Relaxed surfaces of MgPTe3 (C2/m)

Miller indices refer to the conventional cell with roughly a = 7.0 Å, b = 12.1 Å, c = 7.5 Å, beta = 107.5°. A slab's termination, or an adsorbate's site, needn't be the most stable one. Unless it was free, the lattice is the bulk crystal's, which may come from another functional.

A (001) slab (4 Mg, 4 P and 12 Te atoms), relaxed in r2SCAN+rVV10:
20
Lattice="6.9572 0 0 -3.4786 6.026 0 0 0 25.2899" pbc="T T F"
Te 2.335 0 7.159
Te -1.168 2.022 7.157
Te 2.311 4.004 7.157
P -0.001 0 7.874
Mg 3.478 2.01 9
Mg -0.001 4.016 9
P 6.956 0 10.126
Te 4.622 0 10.846
Te 1.166 2.022 10.847
Te 4.644 4.004 10.847
Te 0.072 0 14.443
Te 3.529 2.022 14.443
Te 0.051 4.004 14.443
P 4.696 0 15.164
Mg 1.217 2.01 16.29
Mg -2.262 4.016 16.29
P 4.695 0 17.416
Te 2.36 0 18.131
Te -1.095 2.022 18.133
Te 2.384 4.004 18.133
